Relaxed point defects in PdSiSe3 (C2/m)

Each is one defect in a periodic cell, named by the atoms that it adds and removes. Nearby atoms may have rearranged, and its site needn't be the most stable one. Unless it was free, the lattice is the bulk crystal's, which may come from another functional.

One interstitial Bi atom (BiPd10Se30Si10, charge -3), relaxed in r2SCAN+rVV10:
51
Lattice="-2.8211 0 9.055 7.3011 -8.9466 0.2147 7.3011 8.9466 0.2147" pbc="T T T"
Se 12.682 0.206 0.438
Se 5.267 -5.252 0.471
Se 5.315 -1.734 0.534
Se 5.323 5.364 0.481
Se 5.467 1.881 0.614
Si 5.435 -7.09 1.849
Si 12.663 -1.599 1.875
Si 5.386 -3.517 1.984
Si 5.425 0.081 1.972
Si 5.55 3.759 2.248
Se 7.491 -7.138 2.835
Se 7.893 3.438 2.838
Se 7.512 -3.593 2.891
Se 7.266 7.235 2.872
Se 7.471 -0.031 2.977
Se 3.343 3.084 3.049
Se 10.751 -1.332 3.16
Se 3.573 -0.075 3.344
Se 3.536 -3.535 3.375
Se 10.943 1.895 3.499
Pd 10.125 -3.566 3.869
Pd 0.199 0.045 4.357
Bi 5.502 5.39 4.454
Pd 7.611 -5.381 4.561
Pd 7.583 -1.854 4.621
Pd 7.698 1.763 4.633
Pd 8.186 5.044 4.726
Pd 4.279 -5.314 4.901
Pd 4.198 1.708 4.881
Pd 4.264 -1.804 4.96
Pd 11.543 0.066 5.043
Se 0.895 -1.766 5.921
Se 0.949 1.791 5.95
Se 8.218 -3.64 6.215
Se 8.174 -0.08 6.218
Se 4.381 -7.139 6.547
Se 8.408 3.249 6.497
Se 4.479 3.563 6.455
Se 4.31 -3.593 6.647
Se 4.261 7.29 6.625
Se 4.297 -0.012 6.662
Si 6.437 -7.171 7.543
Si 6.35 7.186 7.493
Si 6.384 -3.615 7.571
Si 6.358 -0.039 7.601
Si 6.444 3.441 7.601
Se -0.721 0.01 8.778
Se 6.444 5.357 8.934
Se 6.486 -5.401 9.018
Se 6.516 -1.844 9.038
Se 6.4 1.691 9.118

One interstitial Bi atom (BiPd10Se30Si10, charge -1), loosely relaxed in r2SCAN+rVV10:
51
Lattice="-2.8211 0 9.055 7.3011 -8.9466 0.2147 7.3011 8.9466 0.2147" pbc="T T T"
Se 5.317 -5.641 0.185
Se 5.273 1.844 0.477
Se 5.218 5.312 0.499
Se 12.624 -0.135 0.626
Se 4.973 -1.798 0.89
Si 5.616 -7.221 1.722
Si 5.476 7.109 1.896
Si 5.454 0.178 2.007
Si 5.36 3.583 1.973
Se 7.692 -7.215 2.636
Se 7.588 7.1 2.755
Se 7.546 0.096 2.877
Se 7.441 3.591 2.851
Se 3.268 -4.255 2.964
Si 4.941 -2.819 3.055
Se 7.153 -3.607 3.199
Se 3.647 0.131 3.403
Se 11.102 1.602 3.436
Se 3.586 3.559 3.417
Se 11.01 -1.869 3.549
Pd 0.347 -0.048 4.181
Pd 7.539 5.387 4.502
Pd 7.118 -5.656 4.598
Pd 7.659 -1.625 4.645
Pd 7.453 1.863 4.584
Pd 4.118 -5.546 4.826
Pd 4.653 -1.518 4.883
Pd 4.234 5.336 4.982
Pd 11.629 -0.09 5.109
Pd 4.136 1.826 5.086
Se 0.889 -1.783 5.851
Se 0.838 1.649 5.863
Se 8.065 3.643 6.145
Se 4.617 -3.565 6.277
Se 7.984 0.169 6.254
Si 6.828 -4.352 6.425
Se 8.508 -2.921 6.503
Se 4.237 -7.266 6.595
Se 4.332 7.133 6.632
Se 4.188 3.623 6.73
Se 4.093 0.044 6.845
Si 6.328 -7.346 7.47
Si 6.414 7.141 7.508
Si 6.3 3.612 7.586
Si 6.17 0.048 7.756
Se 6.798 -5.369 8.588
Se -0.799 -0.066 8.787
Se 6.561 5.411 8.981
Se 6.46 1.907 9.069
Bi 4.474 -3.58 9.268
Se 6.471 -1.537 9.288

One interstitial Bi atom (BiPd10Se30Si10, charge +1), relaxed in r2SCAN+rVV10:
51
Lattice="-2.8211 0 9.055 7.3011 -8.9466 0.2147 7.3011 8.9466 0.2147" pbc="T T T"
Se 5.362 -5.351 0.409
Se 5.378 -1.799 0.405
Se 5.416 1.734 0.378
Se 5.134 5.368 0.449
Se 12.685 0.061 0.6
Si 5.478 3.504 1.81
Si 5.466 7.238 1.816
Si 5.555 -7.121 1.859
Si 5.534 -3.571 1.856
Si 5.56 -0.026 1.861
Se 7.657 -7.182 2.742
Se 7.63 -3.581 2.739
Se 7.661 0.017 2.746
Se 7.573 3.583 2.755
Se 7.561 7.148 2.751
Se 3.646 3.406 3.195
Se 3.728 -3.57 3.268
Se 3.751 -0.055 3.264
Se 10.932 -1.624 3.417
Se 11.051 1.849 3.478
Pd 0.291 -0.007 4.218
Pd 7.615 -5.388 4.403
Pd 7.611 -1.778 4.408
Pd 7.603 1.789 4.437
Pd 7.588 5.363 4.452
Pd 4.284 -5.333 4.882
Pd 4.292 -1.817 4.887
Pd 4.254 1.704 4.886
Bi 4.772 5.37 4.87
Pd 11.546 0.086 5.096
Se 0.83 -1.784 5.841
Se 0.861 1.786 5.799
Se 8.02 -3.585 5.992
Se 8.17 -0.006 6.016
Se 8.137 3.568 6.06
Se 4.277 -7.1 6.569
Se 4.192 -3.577 6.585
Se 4.286 -0.053 6.581
Se 4.241 3.236 6.811
Se 4.247 7.504 6.81
Pd 2.952 5.374 6.886
Si 6.388 -7.155 7.463
Si 6.275 -3.587 7.499
Si 6.395 -0.021 7.464
Si 6.393 3.507 7.564
Si 6.392 7.214 7.566
Se -0.613 0.064 8.748
Se 6.558 -5.372 8.908
Se 6.559 -1.796 8.91
Se 6.468 5.363 8.95
Se 6.705 1.722 8.958

One interstitial Bi atom (BiPd10Se30Si10, charge +3), relaxed in r2SCAN+rVV10:
51
Lattice="-2.8211 0 9.055 7.3011 -8.9466 0.2147 7.3011 8.9466 0.2147" pbc="T T T"
Se 5.255 -5.372 0.481
Se 5.203 -1.753 0.484
Se 5.376 1.783 0.479
Se 5.461 5.378 0.491
Se 12.698 0.02 0.683
Bi 10.05 -3.313 1.747
Si 5.539 -7.126 1.949
Si 5.324 -3.557 1.868
Si 5.574 0.001 1.944
Si 5.656 3.504 1.946
Si 5.936 7.256 1.87
Se 0.667 -1.755 2.591
Se 7.687 -0.003 2.847
Se 7.723 3.585 2.843
Se 7.635 -7.109 2.866
Se 7.351 -3.55 2.985
Se 3.59 -3.577 3.338
Se 3.792 0.055 3.361
Se 3.804 3.585 3.357
Se 11.016 1.757 3.544
Se 11.558 -1.789 3.654
Pd 0.321 0.011 4.293
Pd 7.617 1.808 4.524
Pd 7.655 5.405 4.496
Pd 7.521 -5.364 4.587
Pd 7.563 -1.738 4.577
Pd 4.109 -5.375 4.921
Pd 4.185 -1.789 4.92
Pd 4.284 1.797 5.003
Pd 4.352 5.337 5.036
Pd 11.539 0.04 5.214
Se 0.817 -1.763 5.905
Se 0.775 1.796 5.925
Se 8.224 0.027 6.135
Se 8.025 3.618 6.115
Se 7.983 -3.54 6.206
Se 4.083 -7.137 6.633
Se 3.955 -3.588 6.559
Se 4.259 -0.009 6.601
Se 4.116 3.567 6.704
Se 4.215 7.16 6.682
Si 6.048 -3.589 7.379
Si 6.374 0.163 7.424
Si 6.23 -7.236 7.468
Si 6.237 3.616 7.55
Si 6.324 7.165 7.546
Se 5.99 -1.714 8.82
Se -0.794 0.022 8.759
Se 6.221 -5.341 8.88
Se 6.516 1.82 8.973
Se 6.486 5.389 8.995

One interstitial Bi atom (BiPd10Se30Si10, charge -2, atomic moments summing to 0.7 μB), relaxed in r2SCAN+rVV10:
51
Lattice="-2.8211 0 9.055 7.3011 -8.9466 0.2147 7.3011 8.9466 0.2147" pbc="T T T"
Se 5.321 -5.647 0.187
Se 5.269 1.844 0.482
Se 5.199 5.312 0.5
Se 12.63 -0.146 0.602
Se 5.004 -1.801 0.906
Si 5.613 -7.235 1.713
Si 5.455 7.113 1.892
Si 5.445 0.178 2.021
Si 5.361 3.582 1.974
Se 7.688 -7.212 2.626
Se 7.565 7.098 2.744
Se 7.448 3.579 2.837
Se 7.531 0.091 2.895
Se 3.256 -4.208 2.959
Si 4.978 -2.83 3.073
Se 7.193 -3.637 3.22
Se 3.621 0.149 3.388
Se 11.114 1.599 3.428
Se 3.589 3.561 3.418
Se 10.987 -1.863 3.545
Pd 0.342 -0.048 4.172
Pd 7.542 5.378 4.495
Pd 7.106 -5.679 4.612
Pd 7.455 1.868 4.589
Pd 7.634 -1.657 4.67
Pd 4.141 -5.517 4.81
Pd 4.672 -1.495 4.871
Pd 4.231 5.345 4.983
Pd 11.624 -0.095 5.104
Pd 4.142 1.827 5.089
Se 0.885 -1.784 5.845
Se 0.863 1.627 5.878
Se 8.089 3.639 6.146
Se 4.581 -3.536 6.26
Se 7.968 0.174 6.265
Si 6.796 -4.343 6.408
Se 8.52 -2.966 6.519
Se 4.249 -7.266 6.583
Se 4.327 7.143 6.643
Se 4.211 3.626 6.735
Se 4.094 0.044 6.852
Si 6.336 -7.349 7.457
Si 6.415 7.142 7.504
Si 6.321 3.61 7.586
Si 6.168 0.065 7.765
Se 6.771 -5.371 8.575
Se -0.794 -0.068 8.783
Se 6.58 5.412 8.978
Se 6.451 1.922 9.09
Bi 4.477 -3.584 9.268
Se 6.461 -1.525 9.29

One interstitial Bi atom (BiPd10Se30Si10, atomic moments summing to 0.8 μB), loosely relaxed in r2SCAN+rVV10:
51
Lattice="-2.8211 0 9.055 7.3011 -8.9466 0.2147 7.3011 8.9466 0.2147" pbc="T T T"
Se 5.374 -5.349 0.4
Se 5.391 -1.8 0.394
Se 5.413 1.725 0.357
Se 5.156 5.367 0.433
Se 12.691 0.069 0.566
Si 5.536 -7.127 1.847
Si 5.55 -0.024 1.849
Si 5.512 3.497 1.798
Si 5.446 7.25 1.801
Si 5.512 -3.571 1.85
Se 7.646 0.012 2.75
Se 7.63 -7.187 2.758
Se 7.593 -3.58 2.767
Se 7.588 3.561 2.754
Se 7.507 7.16 2.785
Se 3.662 3.401 3.142
Se 3.695 -3.564 3.246
Se 3.74 -0.065 3.246
Se 10.907 -1.624 3.368
Se 11.033 1.855 3.453
Pd 0.288 0 4.25
Pd 7.596 -5.395 4.427
Pd 7.595 -1.768 4.431
Pd 7.602 1.772 4.448
Pd 7.535 5.377 4.484
Pd 4.289 -5.321 4.859
Pd 4.298 -1.825 4.87
Pd 4.281 1.711 4.856
Bi 4.73 5.377 4.852
Pd 11.566 0.071 5.065
Se 0.886 1.788 5.825
Se 0.886 -1.756 5.882
Se 8.022 -3.582 6.01
Se 8.2 -0.007 6.042
Se 8.104 3.561 6.071
Se 4.314 -7.1 6.54
Se 4.197 -3.579 6.58
Se 4.328 -0.054 6.556
Se 4.246 3.239 6.799
Se 4.297 7.496 6.796
Pd 2.942 5.387 6.926
Si -0.866 -1.722 7.36
Si 6.402 -7.153 7.477
Si 6.275 -3.588 7.508
Si 6.419 -0.025 7.478
Si 6.383 3.49 7.58
Se -0.627 0.077 8.776
Se 6.562 -5.368 8.923
Se 6.561 -1.804 8.927
Se 6.677 1.703 8.991
Se 6.478 5.359 8.951

One interstitial Bi atom (BiPd10Se30Si10, charge +2, atomic moments summing to 0.8 μB), loosely relaxed in r2SCAN+rVV10:
51
Lattice="-2.8211 0 9.055 7.3011 -8.9466 0.2147 7.3011 8.9466 0.2147" pbc="T T T"
Se 5.355 -5.354 0.412
Se 5.361 -1.801 0.4
Se 5.382 1.726 0.366
Se 5.14 5.382 0.449
Se 12.682 0.077 0.606
Si 5.472 3.501 1.792
Si 5.462 7.258 1.817
Si 5.556 -7.112 1.87
Si 5.528 -3.573 1.856
Si 5.549 -0.029 1.854
Se 7.631 -3.566 2.729
Se 7.656 0.035 2.731
Se 7.561 3.582 2.743
Se 7.554 7.157 2.75
Se 7.66 -7.166 2.757
Se 3.641 3.416 3.191
Se 3.731 -3.576 3.277
Se 3.749 -0.056 3.271
Se 10.914 -1.635 3.408
Se 11.058 1.825 3.5
Pd 0.288 0 4.219
Pd 7.644 -5.364 4.407
Pd 7.607 -1.75 4.391
Pd 7.592 1.801 4.429
Pd 7.567 5.363 4.442
Bi 4.784 5.36 4.823
Pd 4.301 -5.346 4.881
Pd 4.3 -1.816 4.888
Pd 4.275 1.708 4.874
Pd 11.538 0.042 5.108
Se 0.802 -1.792 5.836
Se 0.883 1.791 5.794
Se 8.035 -3.528 5.978
Se 8.168 0.012 6.01
Se 8.118 3.574 6.055
Se 4.286 -7.113 6.566
Se 4.245 -3.585 6.571
Se 4.29 -0.049 6.576
Se 4.264 3.212 6.818
Se 4.19 7.497 6.843
Pd 2.963 5.341 6.896
Si 6.403 -7.154 7.449
Si 6.31 -3.575 7.528
Si 6.399 -0.02 7.469
Si 6.408 3.497 7.594
Si 6.374 7.176 7.571
Se -0.64 0.043 8.728
Se 6.574 -5.379 8.91
Se 6.561 -1.786 8.932
Se 6.71 1.712 8.976
Se 6.467 5.352 8.976
